Relaxed structures from a DFT study of the etch step (*O)SiF3 + PF3(g) → *OPF2 + SiF4(g) (PF3 breaking the last Si-O back bond; once the site has reacted with 2 HF) on amorphous SiO2 with 4.1 OH per nm²

They can include metastable forms, forms that only their symmetry keeps from distorting, and reference structures, such as a clean host or a free molecule. Many lattices were held, and may come from another functional. Learned potentials proposed many of the starting structures, and made any amorphous part.

A slab (2 F, 13 H, 59 O, 1 P and 28 Si atoms), relaxed in r2SCAN+rVV10 with the first 34 atoms held:
103
Lattice="12.0481 0 0 -0.1842 12.0409 0 0 0 27.5" pbc="T T F"
H 6.495 8.504 6
H 1.397 2.37 6.221
H 5.891 4.253 6.189
H 11.44 11.547 6.236
O 0.269 11.59 6.618
O 0.771 2.226 6.933
O 8.161 3.645 7.092
H 10.634 4.226 7.212
Si 6.606 3.958 7.436
Si 6.571 8.685 7.449
Si 0.771 0.764 7.654
O 7.192 10.182 7.744
H 2.94 4.14 7.884
Si 9.444 3.98 8.027
O 5.941 2.668 8.148
O 7.549 7.546 8.092
O 5.076 8.57 8.086
O 2.237 0.405 8.21
O 6.488 5.182 8.481
O 9.145 0.083 8.704
O 11.695 0.874 8.784
O 9.067 5.368 8.81
O 3.884 10.753 8.875
O 9.703 2.679 8.951
Si 7.654 6.183 8.968
Si 7.948 10.878 9
Si 3.326 0.06 9.346
Si 10.2 1.178 9.301
Si 4.285 9.267 9.312
O 8.806 9.659 9.647
O 2.968 8.441 9.835
O 6.863 11.426 10.101
O 5.329 9.28 10.562
O 2.308 11.819 10.685
Si 2.948 4.271 9.351
O 2.97 5.869 9.495
O 4.482 1.15 9.66
Si 5.347 2.52 9.65
O 4.318 3.707 10.001
O 1.718 3.583 10.188
O 7.342 6.467 10.525
Si 2.868 7.023 10.592
O 6.581 2.667 10.688
O 10.27 1.045 10.906
Si 9.263 9.518 11.198
O 1.453 6.798 11.353
O 10.809 9.902 11.39
O 4.17 7.037 11.574
Si 1.286 3.251 11.73
Si 7.143 11.533 11.707
O 11.724 3.069 11.795
O 9.012 8.033 11.756
O 9.046 3.15 11.908
Si 4.989 8.412 11.922
Si 10.377 2.202 12.042
Si 7.53 2.539 11.997
Si 7.684 7.125 11.951
O 7.791 0.958 12.143
O 8.358 10.533 12.076
Si 2.058 0.275 12.153
O 2.044 1.901 12.247
O 0.362 11.787 12.314
O 6.439 8.019 12.504
O 1.69 4.53 12.674
Si 11.64 10.418 12.67
O 5.937 11.196 12.733
Si 1.215 6.084 12.791
O 4.011 9.239 12.9
O 7.996 6.028 13.082
O 0.598 9.222 13.067
O 6.756 3.076 13.311
O 2.798 11.606 13.277
O 11.737 6.144 13.355
O 10.421 1.493 13.491
O 2.037 7.049 13.833
H 7.234 3.651 13.939
O 10.658 10.877 13.89
Si 3.443 10.293 13.99
Si 1.287 8.431 14.315
H 6.565 1.46 14.397
Si 6.088 11.246 14.382
Si 10.82 0.341 14.537
H 8.066 10.228 14.586
Si 8.238 6.229 14.678
O 6.687 0.656 14.929
Si 11.283 6.572 14.881
O 9.71 6.871 14.911
O 2.359 9.484 14.912
O 7.159 10.123 14.901
O 4.645 10.773 14.947
O 0.197 0.749 15.189
O 8.114 4.685 15.197
O 0.089 7.919 15.288
H 7.111 8.102 15.285
O 7.136 7.141 15.412
O 9.64 0.291 15.68
O 11.536 5.373 15.943
H 0.416 0.383 16.051
H 8.208 4.488 16.132
H 0.386 5.094 16.135
F 9.531 10.134 16.725
P 9.222 11.65 17.097
F 10.662 11.933 17.749

A slab (2 F, 13 H, 59 O, 1 P and 28 Si atoms), relaxed in r2SCAN+rVV10 with the first 34 atoms held:
103
Lattice="12.0481 0 0 -0.1842 12.0409 0 0 0 27.5" pbc="T T F"
H 6.495 8.504 6
H 1.397 2.37 6.221
H 5.891 4.253 6.189
H 11.44 11.547 6.235
O 0.269 11.591 6.618
O 0.771 2.226 6.933
O 8.161 3.645 7.092
H 10.633 4.226 7.212
Si 6.606 3.958 7.436
Si 6.571 8.685 7.449
Si 0.771 0.764 7.654
O 7.192 10.182 7.743
H 2.94 4.14 7.884
Si 9.444 3.98 8.027
O 5.941 2.668 8.148
O 7.549 7.546 8.092
O 5.076 8.57 8.086
O 2.237 0.405 8.21
O 6.488 5.182 8.481
O 9.145 0.083 8.704
O 11.695 0.874 8.784
O 9.067 5.368 8.81
O 3.884 10.753 8.875
O 9.703 2.679 8.951
Si 7.654 6.183 8.968
Si 7.948 10.878 9
Si 3.326 0.06 9.347
Si 10.2 1.178 9.301
Si 4.285 9.267 9.312
O 8.806 9.659 9.647
O 2.968 8.441 9.835
O 6.863 11.426 10.101
O 5.329 9.28 10.562
O 2.308 11.819 10.685
Si 2.943 4.269 9.35
O 2.973 5.868 9.491
Si 5.344 2.519 9.645
O 4.482 1.149 9.658
O 4.312 3.703 10.002
O 1.708 3.586 10.185
O 7.341 6.469 10.528
Si 2.865 7.021 10.587
O 6.59 2.674 10.663
O 10.265 1.044 10.906
Si 9.265 9.532 11.201
O 1.45 6.792 11.344
O 10.813 9.901 11.399
O 4.166 7.036 11.572
Si 1.285 3.249 11.728
Si 7.141 11.536 11.716
O 11.722 3.062 11.809
O 9.004 8.045 11.76
O 9.046 3.155 11.905
Si 7.685 7.135 11.949
Si 4.98 8.415 11.918
Si 10.37 2.196 12.045
Si 7.526 2.55 11.977
Si 2.054 0.278 12.15
O 7.769 0.971 12.147
O 8.367 10.552 12.062
O 2.051 1.904 12.24
O 0.357 11.797 12.294
O 6.422 8.001 12.522
O 1.691 4.528 12.67
Si 11.644 10.428 12.675
Si 1.216 6.081 12.786
O 5.942 11.192 12.751
O 4.006 9.234 12.902
O 8.012 6.034 13.082
O 0.61 9.232 13.063
O 6.724 3.136 13.255
O 11.729 6.134 13.338
O 2.788 11.605 13.275
O 10.389 1.497 13.498
O 2.031 7.054 13.823
H 7.217 3.657 13.916
O 10.695 10.888 13.912
Si 3.439 10.297 13.99
H 6.419 1.568 14.3
Si 1.286 8.435 14.311
Si 6.065 11.341 14.406
Si 10.815 0.351 14.55
Si 8.286 6.211 14.668
O 6.495 0.806 14.894
Si 11.346 6.542 14.888
O 2.361 9.48 14.915
O 4.637 10.77 14.945
O 9.755 6.779 14.975
H 7.25 9.491 15.02
O 7.276 10.457 15.012
O 0.21 0.814 15.14
O 8.056 4.678 15.193
H 6.345 7.138 15.266
O 0.083 7.924 15.282
O 7.289 7.299 15.361
O 9.701 0.31 15.738
H 11.699 4.477 15.719
O 11.841 5.403 15.927
H 0.477 0.48 16.001
H 8.106 4.462 16.127
P 9.267 11.297 16.927
F 8.237 0.004 17.597
F 10.396 11.857 17.923
